Relaxed structures from a DFT study of one Cl2 molecule in phosphosilicate glass with one P to eight Si (modelled as Si32P4O74)

They can include metastable forms, forms that only their symmetry keeps from distorting, and reference structures, such as a clean host or a free molecule. Many lattices were held, and may come from another functional. Learned potentials proposed many of the starting structures, and made any amorphous part.

A cell of the film with one added Cl2 (2 Cl, 74 O, 4 P and 32 Si atoms), relaxed in r2SCAN+rVV10:
112
Lattice="11.5615 0.1275 0.0346 0.1273 11.7925 -0.2104 0.0342 -0.2102 11.7808" pbc="T T T"
O 5.018 10.48 0.22
O 9.372 8.392 0.297
O 9.935 3.745 0.368
O 1.7 10.799 0.882
Cl 7.359 1.064 1.036
O 3.65 3.738 1.293
O 11.039 6.657 1.295
O 1.546 5.286 1.53
O 5.736 8.203 1.598
Si 5.046 9.676 1.596
Si 9.77 7.651 1.669
Cl 5.836 1.965 1.931
Si 9.848 3.54 1.968
O 3.918 6.353 2.049
Si 3.05 4.999 2.137
O 3.547 9.417 2.142
O 8.619 6.7 2.242
P 0.27 5.708 2.341
Si 2.195 10.279 2.322
O 8.391 4.072 2.402
O 10.097 2.046 2.485
O 11.034 4.489 2.555
Si 5.29 6.995 2.609
O 5.871 10.705 2.554
O 6.314 5.745 2.676
O 10.168 8.66 2.821
O 10.556 11.25 2.785
Si 7.874 5.492 2.995
O 1.016 9.419 2.977
O 2.604 11.518 3.269
Si 11.036 9.837 3.44
Si 10.405 0.936 3.628
O 0.499 6.39 3.604
O 2.89 4.659 3.69
O 8.038 10.049 3.733
P 6.757 10.734 3.828
O 5.193 7.667 4.089
O 0.315 1.078 4.189
O 2.721 2.189 4.216
O 6.714 0.473 4.355
Si 1.894 0.834 4.472
O 8.147 5.409 4.584
O 9.285 1.022 4.803
Si 2.382 3.646 4.824
O 5.804 10.156 4.928
O 10.978 9.957 5.056
O 7.492 2.907 5.187
O 0.82 3.714 5.212
Si 7.774 1.323 5.264
Si 5.572 8.589 5.359
Si 8.331 4.225 5.683
O 9.883 3.817 5.807
O 1.817 9.105 5.781
O 2.091 0.451 6.032
O 6.896 8.052 6.095
O 3.209 3.953 6.175
O 2.836 6.595 6.154
Si 0.362 9.614 6.314
Si 11.332 3.461 6.425
O 4.356 8.688 6.396
Si 2.845 8.16 6.585
O 7.381 0.776 6.769
O 11.569 1.934 6.915
Si 3.54 5.343 6.912
O 5.15 5.491 6.895
O 7.696 4.779 7.057
O 0.443 10.987 7.193
Si 1.053 0.639 7.273
O 11.385 8.577 7.31
O 9.073 7.524 7.459
Si 7.536 7.968 7.573
O 0.077 4.257 7.671
Si 6.43 5.361 7.867
O 8.972 2.284 7.958
P 7.922 1.292 8.15
O 2.446 8.29 8.133
Si 10.388 7.86 8.326
O 7.453 9.369 8.338
O 3.008 5.322 8.421
O 6.76 6.837 8.436
O 1.895 1.047 8.602
O 8.243 -0.025 8.896
O 6.676 1.854 8.938
O 10.962 6.516 8.977
O 6.099 4.415 9.125
Si 11.315 4.966 9.156
Si 7.545 10.555 9.406
O 10.097 8.833 9.57
Si 2.637 8.476 9.706
O 6.038 10.993 9.718
O 10.07 4.17 9.837
Si 2.503 5.482 9.934
O 4.123 9.082 9.927
Si 6.512 3.121 9.972
O 1.053 4.768 10.077
Si 2.249 0.873 10.173
O 3.606 11.641 10.181
O 1.509 9.459 10.297
O 2.466 7.028 10.396
O 9.783 1.662 10.503
Si 4.695 10.502 10.45
O 7.923 3.404 10.749
P 9.468 3.057 10.751
O 8.316 10.187 10.778
O 0.933 0.255 10.881
O 2.718 2.253 10.883
O 3.568 4.751 10.875
O 5.315 2.805 11.001
Si 9.703 9.378 11.028
Si 0.881 10.57 11.297
Si 3.827 3.278 11.465
O 10.892 10.32 11.585

A cell of the film with one added Cl2 (2 Cl, 74 O, 4 P and 32 Si atoms), relaxed in r2SCAN+rVV10:
112
Lattice="11.5615 0.1275 0.0346 0.1273 11.7925 -0.2104 0.0342 -0.2102 11.7808" pbc="T T T"
O 10.882 10.488 -0.143
O 9.298 8.402 0.242
O 5.03 10.557 0.271
O 9.962 3.074 0.354
O 1.804 10.554 0.863
O 3.554 3.91 1.143
O 10.807 6.507 1.203
O 1.482 5.484 1.438
O 5.665 8.169 1.514
Si 9.727 7.694 1.627
Si 5.171 9.712 1.613
Si 9.828 3.421 1.913
Cl 6.357 2.446 2.042
O 8.483 4.289 2.109
Si 2.939 5.075 2.085
O 3.852 6.397 2.13
Cl 4.688 1.396 2.245
P 0.139 5.636 2.228
O 11.145 4.286 2.326
O 8.528 6.938 2.377
O 3.752 9.654 2.391
Si 2.281 10.33 2.385
O 6.346 10.54 2.384
O 6.305 5.735 2.557
Si 5.281 6.987 2.573
O 10.377 8.741 2.612
O 9.796 2.044 2.728
Si 7.872 5.568 2.91
O 10.715 11.3 2.937
O 1.167 9.454 3.127
O 2.471 11.732 3.163
O 0.197 6.273 3.534
Si 11.144 9.822 3.482
O 2.639 4.625 3.582
Si 10.379 0.967 3.791
P 7.034 10.667 3.764
O 8.337 10.03 3.88
O 5.296 7.635 4.066
O 6.888 0.421 4.222
O 0.27 1.34 4.225
O 2.708 2.243 4.421
Si 1.813 0.928 4.519
O 8.126 5.314 4.476
O 5.966 10.125 4.765
Si 2.359 3.738 4.886
O 9.339 0.927 5.038
O 10.99 9.764 5.095
O 7.501 2.852 5.158
Si 7.787 1.276 5.283
Si 5.667 8.608 5.297
O 0.871 3.841 5.498
Si 8.296 4.199 5.646
O 9.86 3.819 5.781
O 1.881 9.197 5.842
O 1.938 0.366 6.029
O 3.411 4.138 6.036
O 3.006 6.729 6.107
O 6.936 8.029 6.095
O 4.449 8.858 6.301
Si 0.383 9.557 6.363
Si 11.252 3.469 6.533
Si 2.974 8.28 6.576
O 7.209 0.714 6.728
O 7.592 4.839 6.948
O 11.495 1.924 6.961
Si 3.522 5.444 6.954
O 0.31 10.947 7.216
Si 0.938 0.592 7.306
O 5.066 5.564 7.372
O 9.181 7.619 7.381
O 11.565 8.481 7.401
Si 7.636 8.015 7.547
O 8.67 2.392 7.851
O 11.314 4.313 7.891
Si 6.528 5.407 8.018
P 7.692 1.331 8.083
O 2.667 8.345 8.141
O 2.574 5.327 8.246
O 7.54 9.445 8.264
Si 10.437 7.877 8.358
O 6.954 6.892 8.494
O 1.81 0.957 8.627
O 6.411 1.866 8.834
O 8.123 0.11 8.93
O 10.856 6.531 9.114
O 6.48 4.471 9.329
Si 11.133 4.968 9.322
Si 7.539 10.586 9.386
O 10.111 8.912 9.543
Si 2.647 8.439 9.729
O 6.006 10.9 9.708
Si 2.347 5.437 9.835
O 10.231 1.767 9.938
Si 6.542 3.026 10.008
O 9.874 4.305 10.143
O 4.108 8.997 10.139
O 3.593 11.582 10.14
Si 2.227 0.816 10.187
O 0.926 4.725 10.168
O 1.473 9.424 10.228
O 2.374 6.972 10.337
Si 4.68 10.466 10.499
P 9.566 2.843 10.646
O 3.56 4.678 10.556
O 8.342 10.261 10.75
O 2.721 2.209 10.849
O 7.984 2.818 10.755
O 0.976 0.201 11.007
O 5.313 2.82 11.026
Si 9.7 9.408 11.015
Si 0.915 10.48 11.326
Si 3.793 3.305 11.362

A cell of the film with one added Cl2 (2 Cl, 74 O, 4 P and 32 Si atoms), relaxed in r2SCAN+rVV10:
112
Lattice="11.5615 0.1275 0.0346 0.1273 11.7925 -0.2104 0.0342 -0.2102 11.7808" pbc="T T T"
O 10.948 10.46 -0.142
O 4.82 10.381 0.235
O 9.412 8.341 0.263
O 9.944 3.759 0.356
O 1.815 10.625 0.883
O 3.675 3.716 1.263
O 11.041 6.599 1.297
O 1.545 5.226 1.52
O 5.731 8.196 1.646
Si 5.048 9.672 1.636
Si 9.786 7.615 1.651
Si 9.833 3.514 1.945
O 3.904 6.33 2.045
Si 3.057 4.957 2.119
O 8.62 6.685 2.231
P 0.273 5.649 2.34
O 10.008 1.99 2.4
O 8.381 4.052 2.389
O 3.628 9.446 2.376
Si 2.218 10.239 2.389
O 6.017 10.76 2.392
O 11.034 4.429 2.563
O 6.311 5.708 2.619
Si 5.282 6.954 2.614
O 10.179 8.646 2.786
O 10.614 11.24 2.771
Si 7.865 5.474 2.972
O 1.028 9.377 3.021
O 2.506 11.563 3.254
Si 11.038 9.815 3.434
Si 10.372 0.935 3.578
O 0.506 6.334 3.601
O 2.891 4.615 3.67
O 8.124 10.16 3.719
P 6.805 10.774 3.736
O 0.254 1.195 4.138
O 5.226 7.545 4.13
O 6.67 0.507 4.332
O 2.698 2.171 4.309
Si 1.8 0.852 4.482
O 8.119 5.405 4.566
O 9.254 1.022 4.749
O 5.801 10.092 4.718
Si 2.366 3.654 4.836
O 10.929 9.935 5.046
O 7.482 2.912 5.21
O 0.811 3.743 5.237
Si 7.76 1.326 5.252
Si 5.569 8.586 5.312
Si 8.319 4.238 5.682
O 9.873 3.848 5.813
O 1.776 9.154 5.778
O 1.902 0.369 6.017
O 2.864 6.643 6.102
O 3.208 4.013 6.167
O 6.859 8.144 6.16
O 4.328 8.772 6.312
Si 0.303 9.606 6.312
Si 11.315 3.484 6.439
Si 2.832 8.208 6.536
O 7.449 0.751 6.762
O 11.508 1.951 6.926
Si 3.55 5.404 6.894
O 5.163 5.504 6.891
Cl 4.396 1.734 7.04
O 7.705 4.805 7.059
Cl 4.703 11.576 7.139
O 0.296 10.963 7.223
Si 0.925 0.606 7.298
O 11.378 8.521 7.277
O 9.015 7.615 7.501
Si 7.471 8.014 7.647
O 0.092 4.274 7.684
Si 6.432 5.354 7.877
O 8.992 2.277 7.981
O 2.458 8.283 8.091
P 7.962 1.262 8.157
Si 10.365 7.884 8.33
O 3.012 5.383 8.399
O 6.732 6.828 8.467
O 7.336 9.368 8.489
O 1.761 0.981 8.641
O 8.276 -0.065 8.897
O 6.722 1.803 8.968
O 10.89 6.524 8.98
O 6.11 4.368 9.109
Si 11.32 4.997 9.162
Si 7.571 10.582 9.511
Si 2.708 8.518 9.647
O 10.142 8.889 9.562
O 10.089 4.176 9.836
O 4.19 9.169 9.768
Si 2.541 5.534 9.925
Si 6.53 3.084 9.974
O 6.118 11.087 9.951
O 1.07 4.864 10.074
Si 2.227 0.878 10.192
O 1.578 9.502 10.234
O 3.499 -0.094 10.398
O 2.579 7.085 10.385
O 9.846 1.663 10.495
Si 4.696 10.543 10.463
P 9.498 3.051 10.739
O 7.944 3.365 10.749
O 2.709 2.295 10.82
O 3.6 4.758 10.843
O 8.398 10.217 10.847
O 0.984 0.253 11.018
O 5.342 2.778 11.026
Si 9.765 9.371 11.049
Si 0.959 10.524 11.331
Si 3.841 3.28 11.434

A cell of the film with one added Cl2 (2 Cl, 74 O, 4 P and 32 Si atoms), relaxed in r2SCAN+rVV10:
112
Lattice="11.5615 0.1275 0.0346 0.1273 11.7925 -0.2104 0.0342 -0.2102 11.7808" pbc="T T T"
O 10.981 10.319 -0.121
O 4.831 10.464 0.189
Cl 0.34 2.197 0.337
O 9.578 3.878 0.44
O 9.242 8.403 0.355
O 1.758 10.812 0.917
O 3.695 3.952 1.017
O 10.96 6.716 1.297
O 1.489 5.369 1.404
O 5.699 8.253 1.639
Si 4.982 9.712 1.592
Si 9.691 7.684 1.728
Cl 1.606 2.114 1.88
Si 9.751 3.585 2.029
Si 2.998 5.049 1.993
O 3.852 6.42 2.08
P 0.238 5.742 2.285
O 8.572 6.719 2.337
O 3.536 9.434 2.252
Si 2.161 10.266 2.379
O 10.993 4.526 2.504
O 5.823 10.818 2.454
O 9.962 2.086 2.567
O 8.327 4.099 2.585
O 6.247 5.788 2.711
Si 5.23 7.045 2.65
O 10.578 11.289 2.813
O 10.099 8.698 2.877
O 0.967 9.364 2.938
Si 7.793 5.538 3.095
O 2.477 11.467 3.396
O 2.77 4.55 3.487
Si 11.021 9.857 3.455
O 0.513 6.387 3.559
O 8.01 10.201 3.612
Si 10.342 0.964 3.681
P 6.707 10.839 3.732
O 5.181 7.703 4.144
O 6.616 0.581 4.28
O 0.21 1.118 4.338
O 2.674 2.148 4.293
Si 1.795 0.827 4.561
O 8.015 5.481 4.694
O 9.194 1.008 4.826
Si 2.368 3.664 4.754
O 5.796 10.211 4.84
O 11.028 9.994 5.073
Si 7.689 1.353 5.247
O 7.407 2.935 5.252
O 0.855 3.786 5.323
Si 5.595 8.671 5.372
O 9.824 3.813 5.709
Si 8.263 4.249 5.731
O 3.397 4.077 5.919
O 1.868 9.215 5.898
O 2.035 0.466 6.11
O 2.959 6.718 6.074
O 6.94 8.154 6.101
Si 11.252 3.502 6.42
Si 0.381 9.696 6.362
O 4.417 8.813 6.456
Si 2.915 8.239 6.643
O 7.338 0.724 6.736
Si 3.509 5.389 6.827
O 11.521 2.003 6.97
O 7.646 4.791 7.123
O 5.067 5.528 7.211
Si 0.994 0.706 7.333
O 0.372 11.06 7.254
O 11.405 8.661 7.352
O 9.144 7.481 7.457
Si 7.626 8.015 7.558
O 11.307 4.438 7.715
O 8.857 2.338 7.938
Si 6.456 5.422 8.012
P 7.808 1.337 8.095
O 2.568 5.2 8.112
O 2.517 8.217 8.205
Si 10.434 7.891 8.343
O 7.671 9.441 8.294
O 6.825 6.932 8.46
O 1.885 1.14 8.62
O 6.493 1.92 8.754
O 8.172 0.125 8.987
O 11.134 6.618 9.009
Si 11.189 5.032 9.176
O 6.271 4.515 9.337
Si 7.638 10.571 9.428
O 10.069 8.799 9.612
Si 2.414 5.167 9.705
O 3.628 11.239 9.737
Si 2.796 8.152 9.785
O 6.101 10.807 9.765
Si 6.516 3.057 9.947
O 9.826 4.518 9.947
O 0.93 4.602 10.049
O 4.302 8.734 9.997
Si 2.353 0.576 10.06
O 3.521 4.17 10.262
O 2.698 6.633 10.316
O 10.341 2.061 10.402
Si 4.725 10.255 10.364
O 1.186 11.564 10.386
O 7.979 2.98 10.632
O 1.69 8.989 10.608
P 9.504 3.214 10.746
O 8.435 10.286 10.802
O 3 1.732 11.002
O 5.446 2.679 11.078
Si 9.722 9.338 11.082
Si 3.881 3.046 11.339
Si 1.014 10.274 11.326

A cell of the film with one added Cl2 (2 Cl, 74 O, 4 P and 32 Si atoms), relaxed in r2SCAN+rVV10:
112
Lattice="11.5615 0.1275 0.0346 0.1273 11.7925 -0.2104 0.0342 -0.2102 11.7808" pbc="T T T"
O 4.673 10.45 0.21
Cl 10.438 0.527 0.383
O 9.846 3.662 0.437
O 9.227 8.605 0.547
Cl 0.428 1.513 0.871
O 3.474 3.89 0.86
O 1.451 10.404 1.035
O 1.399 5.482 1.3
O 10.791 6.724 1.392
O 5.479 8.219 1.631
Si 4.929 9.754 1.634
Si 2.842 4.951 1.91
Si 9.684 7.853 1.895
Si 9.741 3.685 2.046
O 3.789 6.224 2.23
P 0.206 5.792 2.286
O 5.996 10.796 2.336
O 8.355 4.434 2.365
O 3.544 9.652 2.45
Si 2.111 10.395 2.498
O 11.036 4.539 2.556
O 8.49 7.07 2.61
Si 5.102 7.043 2.723
O 9.742 2.245 2.767
O 6.238 5.909 2.883
O 10.364 8.828 2.931
O 10.62 11.423 3.066
O 2.386 4.158 3.216
Si 7.813 5.726 3.177
O 2.303 0.088 3.262
O 0.587 6.444 3.53
O 1.091 9.701 3.52
Si 11.043 10.005 3.745
O 8.062 10.14 3.678
P 6.799 10.864 3.677
Si 10.354 1.146 3.804
O 4.971 7.827 4.145
O 6.797 0.615 4.191
O 0.28 1.485 4.183
Si 1.777 0.923 4.531
O 8.158 5.485 4.731
O 5.757 10.355 4.726
O 2.754 2.169 4.755
Si 2.349 3.724 4.758
O 9.303 1.08 5.042
O 7.541 3.002 5.237
Si 7.75 1.407 5.28
Si 5.338 8.883 5.311
O 10.739 9.992 5.34
O 0.953 3.958 5.537
O 3.551 4.476 5.503
Si 8.372 4.297 5.825
O 1.815 0.113 5.938
O 9.957 3.97 5.953
O 3.025 6.935 6.116
O 6.559 8.293 6.174
O 1.451 9.068 6.226
O 4.089 9.256 6.25
Si 11.381 3.491 6.581
O 7.232 0.81 6.738
Si 3.585 5.541 6.686
Si 2.802 8.405 6.729
Si 11.615 9.86 6.696
O 0.072 1.787 6.785
O 7.669 4.849 7.173
O 5.117 5.601 7.154
O 8.894 7.591 7.165
Si 1.015 0.596 7.29
Si 7.415 8.129 7.519
O 0.219 11.128 7.452
O 8.823 2.421 7.807
O 10.95 8.967 7.846
O 2.629 5.135 7.916
Si 6.457 5.482 8.025
P 7.811 1.408 8.072
O 11.612 3.971 8.093
O 10.967 6.366 8.221
Si 10.092 7.691 8.241
O 2.732 8.333 8.338
O 7.568 9.538 8.286
O 2.012 0.924 8.545
O 6.78 6.998 8.49
O 8.267 0.188 8.902
O 6.566 1.962 8.861
Si 11.29 5.1 9.15
O 6.207 4.567 9.333
Si 7.864 10.628 9.424
Si 2.595 5.204 9.522
O 4.007 11.249 9.579
O 9.577 7.849 9.773
Si 3.366 8.065 9.79
O 4.831 8.771 9.865
Si 2.544 0.362 9.978
Si 6.557 3.154 10.004
O 3.317 3.881 10.036
O 1.047 5.267 10.013
O 10.325 2.214 10.07
O 10 4.724 10.114
O 3.448 6.476 10.06
O 6.494 10.89 10.213
Si 5.013 10.297 10.403
O 1.545 11.164 10.377
O 9.005 10.256 10.491
O 8.034 3.249 10.68
P 9.611 3.306 10.698
O 2.406 8.716 10.903
Si 9.85 8.944 10.931
O 3.005 1.542 11.015
O 11.414 9.293 11.039
O 5.423 2.747 11.076
Si 3.804 2.938 11.23
Si 1.296 9.833 11.264
